Relaxed point defects in NbTiC2 (P4/mmm)

Each is one defect in a periodic cell, named by the atoms that it adds and removes. Nearby atoms may have rearranged, and its site needn't be the most stable one. Unless it was free, the lattice is the bulk crystal's, which may come from another functional.

One interstitial H atom (C8HNb4Ti4), relaxed in r2SCAN with the lattice free:
17
Lattice="-3.1453 -3.1104 -4.4239 0 -6.2533 0.0231 -3.1453 3.1104 4.4239" pbc="T T T"
Nb -3.143 -6.259 -4.372
C -3.143 -6.276 -2.178
Ti -4.728 -4.715 -2.171
Ti -1.557 -4.715 -2.171
C -3.143 -3.21 -2.22
H -3.143 -2.237 -1.632
C -4.712 -4.731 0.039
C -1.573 -4.731 0.039
C -4.719 -1.602 0.028
C -1.566 -1.602 0.028
Nb -3.143 -0.055 0.001
Nb -3.143 -3.199 0.117
C -3.143 -3.173 2.245
C -3.143 -0.044 2.234
Ti -4.64 1.54 2.203
Ti -1.645 1.54 2.203
Nb -3.143 3.082 4.407
